Relaxed structures: P212121 Ag2SiO3(001) on P63mc BeO(11-20)

2 cells of Ag2SiO3(001) on 3 of BeO(11-20), with [100] along [0001]; the film is strained by −0.2% and −4.1% in the plane and +3.6% along its normal. The learned potential PET-MAD placed the film on the substrate, for up to three pairs of terminations. DFT then relaxed up to 6 Å on each side of the interface, with the rest of the substrate held and the rest of the film rigid, and the same atoms of each slab alone.

The interface (40 Ag, 72 Be, 132 O and 20 Si atoms), relaxed in r2SCAN+rVV10:
264
Lattice="4.3662 0 0 0 13.9708 0 0 0 56" pbc="T T F"
O 2.756 0.756 7.023
O 0.573 3.904 7.024
O 2.756 5.413 7.023
O 0.573 8.561 7.024
O 2.756 10.07 7.023
O 0.573 13.218 7.024
Be 4.259 0.61 7.204
Be 2.075 4.052 7.204
Be 4.259 5.266 7.204
Be 2.075 8.709 7.204
Be 4.259 9.923 7.204
Be 2.075 13.366 7.204
O 0.538 1.551 8.319
Be 2.186 1.57 8.287
Be 0.002 3.09 8.287
O 2.72 3.108 8.318
O 0.538 6.208 8.319
Be 2.186 6.227 8.287
Be 0.002 7.746 8.287
O 2.72 7.766 8.318
O 0.538 10.865 8.319
Be 2.186 10.884 8.287
Be 0.002 12.403 8.287
O 2.72 12.422 8.318
O 2.716 0.781 9.676
Be 4.362 0.772 9.692
O 0.533 3.877 9.677
Be 2.179 3.886 9.693
O 2.716 5.438 9.676
Be 4.362 5.429 9.692
O 0.533 8.534 9.677
Be 2.179 8.543 9.693
O 2.716 10.095 9.676
Be 4.362 10.086 9.692
O 0.533 13.191 9.677
Be 2.179 13.2 9.693
O 0.533 1.552 11.014
Be 2.183 1.552 11.014
Be 0 3.105 11.014
O 2.716 3.105 11.014
O 0.533 6.209 11.014
Be 2.183 6.209 11.014
Be 0 7.762 11.014
O 2.716 7.762 11.014
O 0.533 10.866 11.014
Be 2.183 10.866 11.014
Be 0 12.418 11.014
O 2.716 12.418 11.014
Be 0 0.776 12.358
O 2.716 0.776 12.358
O 0.533 3.881 12.358
Be 2.183 3.881 12.358
Be 0 5.433 12.358
O 2.716 5.433 12.358
O 0.533 8.538 12.358
Be 2.183 8.538 12.358
Be 0 10.09 12.358
O 2.716 10.09 12.358
O 0.533 13.195 12.358
Be 2.183 13.195 12.358
O 0.533 1.552 13.703
Be 2.183 1.552 13.703
Be 0 3.105 13.703
O 2.716 3.105 13.703
O 0.533 6.209 13.703
Be 2.183 6.209 13.703
Be 0 7.762 13.703
O 2.716 7.762 13.703
O 0.533 10.866 13.703
Be 2.183 10.866 13.703
Be 0 12.418 13.703
O 2.716 12.418 13.703
Be 0 0.776 15.047
O 2.716 0.776 15.047
O 0.533 3.881 15.047
Be 2.183 3.881 15.047
Be 0 5.433 15.047
O 2.716 5.433 15.047
O 0.533 8.538 15.047
Be 2.183 8.538 15.047
Be 0 10.09 15.047
O 2.716 10.09 15.047
O 0.533 13.195 15.047
Be 2.183 13.195 15.047
O 0.533 1.552 16.391
Be 2.183 1.552 16.391
Be 0 3.105 16.391
O 2.716 3.105 16.391
O 0.533 6.209 16.391
Be 2.183 6.209 16.391
Be 0 7.762 16.391
O 2.716 7.762 16.391
O 0.533 10.866 16.391
Be 2.183 10.866 16.391
Be 0 12.418 16.391
O 2.716 12.418 16.391
Be 0 0.757 17.737
O 2.716 0.771 17.735
O 0.531 3.888 17.718
Be 2.178 3.875 17.725
O 2.713 5.431 17.722
Be 4.36 5.438 17.717
Be 2.175 8.547 17.742
O 2.713 10.093 17.744
O 0.531 13.183 17.742
Be 2.179 13.185 17.747
O 0.525 8.541 17.755
Be 0 10.099 17.761
Be 4.36 3.078 19.02
Be 2.167 6.226 19.023
O 0.532 1.546 19.061
Be 2.179 1.538 19.071
O 2.712 3.102 19.061
O 0.521 6.216 19.054
O 2.697 7.768 19.083
Be 4.349 7.781 19.12
O 0.528 10.851 19.126
Be 2.179 10.878 19.077
O 2.711 12.423 19.08
Be 4.361 12.423 19.127
O 0.523 3.88 20.369
Be 2.168 3.882 20.421
O 2.7 5.42 20.382
Be 4.34 5.405 20.358
O 0.539 13.215 20.448
Be 0.014 0.758 20.477
O 2.725 0.808 20.463
O 0.508 8.509 20.526
Be 2.152 8.539 20.474
O 2.705 10.072 20.467
Be 4.354 10.077 20.533
Be 2.181 13.219 20.492
Be 4.249 2.949 21.477
Be 2.039 6.329 21.482
Be 2.073 11.078 21.532
Be 2.088 1.719 21.62
O 0.577 1.641 21.7
O 2.752 3.136 21.737
O 0.533 6.108 21.674
O 2.697 7.674 21.721
O 2.745 12.396 21.704
O 0.565 10.901 21.815
Be 4.289 7.61 21.881
Be 4.305 12.516 21.883
O 0.336 13.268 23.202
Ag 4.013 4.955 23.261
O 0.184 7.881 23.457
Ag 2.609 9.221 23.54
Ag 0.417 10.798 24.032
O 1.834 1.264 24.496
Si 1.071 13.792 24.483
O 1.824 6.219 24.805
Ag 0.64 2.899 24.91
Si 0.768 7.487 24.897
O 2.143 12.633 24.941
O 3.483 4.297 25.3
O 1.387 8.827 25.516
O 4.351 13.833 25.776
Si 2.921 5.682 25.91
O 4.029 6.887 25.965
O 4.011 11.168 26.052
Si 3.289 12.598 26.086
Ag 2.882 1.853 26.452
Ag 2.965 9.135 26.843
O 2.348 5.498 27.421
O 2.612 12.902 27.541
Ag 1.047 3.802 27.756
Ag 1.171 11.055 27.805
Ag 1.142 0.438 28.168
Ag 1.24 7.358 28.235
O 4.115 2.182 28.4
O 4.287 9.169 28.509
Ag 3.696 5.532 29.356
Ag 3.696 12.517 29.356
Si 3.495 2.079 29.912
Si 3.495 9.064 29.912
O 2.43 3.329 30.06
O 2.43 10.315 30.06
O 2.808 0.664 30.162
O 2.808 7.65 30.162
O 0.628 5.034 30.987
O 0.628 12.019 30.987
O 0.246 2.369 31.086
O 0.246 9.354 31.086
Si 1.313 3.618 31.236
Si 1.313 10.603 31.236
Ag 1.518 0.16 31.797
Ag 1.518 7.145 31.797
O 1.988 3.503 32.712
O 1.988 10.489 32.712
Ag 3.368 5.252 32.91
Ag 3.368 12.237 32.91
Ag 3.226 1.763 33.397
Ag 3.226 8.748 33.397
O 0.236 0.007 33.59
O 0.236 6.992 33.59
Ag 0.713 3.651 34.511
Ag 0.713 10.637 34.511
Si 0.911 0.121 35.067
Si 0.911 7.107 35.067
O 1.976 5.857 35.22
O 1.976 12.842 35.22
O 1.6 1.535 35.313
O 1.6 8.521 35.313
O 3.782 4.154 36.143
O 3.782 11.14 36.143
O 4.161 6.821 36.244
O 4.161 13.807 36.244
Si 3.096 5.57 36.393
Si 3.096 12.556 36.393
Ag 2.892 2.038 36.95
Ag 2.892 9.024 36.95
O 2.422 5.682 37.87
O 2.422 12.668 37.87
Ag 1.038 3.929 38.053
Ag 1.038 10.915 38.053
Ag 1.188 0.439 38.56
Ag 1.188 7.424 38.56
O 4.17 2.19 38.744
O 4.17 9.176 38.744
Ag 3.696 5.532 39.665
Ag 3.696 12.517 39.665
Si 3.495 2.079 40.22
Si 3.495 9.064 40.22
O 2.43 3.329 40.368
O 2.43 10.315 40.368
O 2.808 0.664 40.471
O 2.808 7.65 40.471
O 0.628 5.034 41.295
O 0.628 12.019 41.295
O 0.246 2.369 41.394
O 0.246 9.354 41.394
Si 1.313 3.618 41.544
Si 1.313 10.603 41.544
Ag 1.518 0.16 42.106
Ag 1.518 7.145 42.106
O 2.002 3.505 43.003
O 2.002 10.49 43.003
Ag 3.323 5.228 43.318
Ag 3.323 12.213 43.318
Ag 3.407 1.719 43.619
Ag 3.407 8.704 43.619
O 0.371 6.762 43.961
O 0.371 13.748 43.961
Ag 0.809 3.814 44.874
Ag 0.809 10.799 44.874
O 1.708 1.543 45.334
O 1.708 8.528 45.334
Si 1.014 0.117 45.422
Si 1.014 7.102 45.422
O 2.06 5.913 45.868
O 2.06 12.898 45.868
Ag 3.017 2.749 46.383
Ag 3.017 9.735 46.383
O 4.228 0.134 46.582
O 4.228 7.119 46.582
O 4.115 4.461 46.756
O 4.115 11.447 46.756
Si 3.273 5.827 46.982
Si 3.273 12.812 46.982
O 2.878 5.987 48.538
O 2.878 12.973 48.538
Ag 0.765 5.897 48.953
Ag 0.765 12.883 48.953

The strained slab of P212121 Ag2SiO3(001) alone (40 Ag, 60 O and 20 Si atoms), relaxed in r2SCAN+rVV10:
120
Lattice="4.3662 0 0 0 13.9708 0 0 0 40.32" pbc="T T F"
Ag 2.865 6.778 6.924
Ag 2.865 13.757 6.923
O 0.607 6.682 7.371
O 0.608 13.663 7.37
Si 1.02 6.861 8.917
Si 1.021 13.846 8.916
O 1.867 1.241 9.125
O 1.866 8.227 9.129
O 1.981 5.573 9.319
O 1.982 12.558 9.319
Ag 0.787 2.968 9.496
Ag 0.787 9.954 9.499
O 4.182 6.776 10.041
O 4.183 13.762 10.04
Si 3.136 5.582 10.475
Si 3.137 12.569 10.475
O 3.828 4.152 10.55
O 3.828 11.139 10.553
Ag 2.924 1.899 11.006
Ag 2.925 8.884 11.008
O 2.488 5.911 11.936
O 2.489 12.899 11.936
Ag 1.167 3.979 12.277
Ag 1.168 10.966 12.278
Ag 1.092 0.472 12.581
Ag 1.091 7.456 12.582
O 4.135 2.195 12.879
O 4.136 9.18 12.879
Ag 3.643 5.54 13.786
Ag 3.643 12.526 13.786
Si 3.442 2.087 14.341
Si 3.442 9.073 14.341
O 2.377 3.338 14.489
O 2.377 10.323 14.489
O 2.754 0.673 14.592
O 2.754 7.658 14.592
O 0.575 5.043 15.416
O 0.575 12.028 15.416
O 0.193 2.377 15.515
O 0.193 9.362 15.515
Si 1.26 3.626 15.665
Si 1.26 10.612 15.665
Ag 1.464 0.168 16.227
Ag 1.464 7.154 16.227
O 1.935 3.511 17.142
O 1.935 10.497 17.142
Ag 3.315 5.26 17.339
Ag 3.315 12.246 17.339
Ag 3.172 1.771 17.827
Ag 3.172 8.757 17.827
O 0.183 0.015 18.02
O 0.183 7.001 18.02
Ag 0.659 3.66 18.94
Ag 0.659 10.645 18.94
Si 0.858 0.13 19.496
Si 0.858 7.115 19.496
O 1.923 5.865 19.649
O 1.923 12.85 19.649
O 1.547 1.544 19.743
O 1.547 8.529 19.743
O 3.728 4.163 20.573
O 3.728 11.148 20.573
O 4.107 6.83 20.673
O 4.107 13.815 20.673
Si 3.043 5.579 20.823
Si 3.043 12.564 20.823
Ag 2.839 2.047 21.379
Ag 2.839 9.032 21.379
O 2.369 5.691 22.299
O 2.369 12.676 22.299
Ag 0.985 3.938 22.482
Ag 0.985 10.923 22.482
Ag 1.135 0.447 22.99
Ag 1.135 7.433 22.99
O 4.117 2.199 23.173
O 4.117 9.184 23.173
Ag 3.643 5.54 24.094
Ag 3.643 12.526 24.094
Si 3.442 2.087 24.649
Si 3.442 9.073 24.649
O 2.377 3.338 24.797
O 2.377 10.323 24.797
O 2.754 0.673 24.9
O 2.754 7.658 24.9
O 0.575 5.043 25.724
O 0.575 12.028 25.724
O 0.193 2.377 25.824
O 0.193 9.362 25.824
Si 1.26 3.626 25.973
Si 1.26 10.612 25.973
Ag 1.464 0.168 26.535
Ag 1.464 7.154 26.535
O 1.949 3.513 27.432
O 1.949 10.499 27.432
Ag 3.269 5.236 27.748
Ag 3.269 12.222 27.748
Ag 3.354 1.727 28.048
Ag 3.354 8.712 28.048
O 0.318 6.771 28.39
O 0.318 13.756 28.39
Ag 0.756 3.822 29.303
Ag 0.756 10.807 29.303
O 1.655 1.551 29.763
O 1.655 8.537 29.763
Si 0.96 0.125 29.851
Si 0.96 7.111 29.851
O 2.007 5.921 30.297
O 2.007 12.907 30.297
Ag 2.964 2.758 30.813
Ag 2.964 9.743 30.813
O 4.175 0.142 31.012
O 4.175 7.128 31.012
O 4.062 4.47 31.185
O 4.062 11.455 31.185
Si 3.22 5.835 31.411
Si 3.22 12.82 31.411
O 2.825 5.996 32.968
O 2.825 12.981 32.968
Ag 0.712 5.906 33.383
Ag 0.712 12.891 33.383
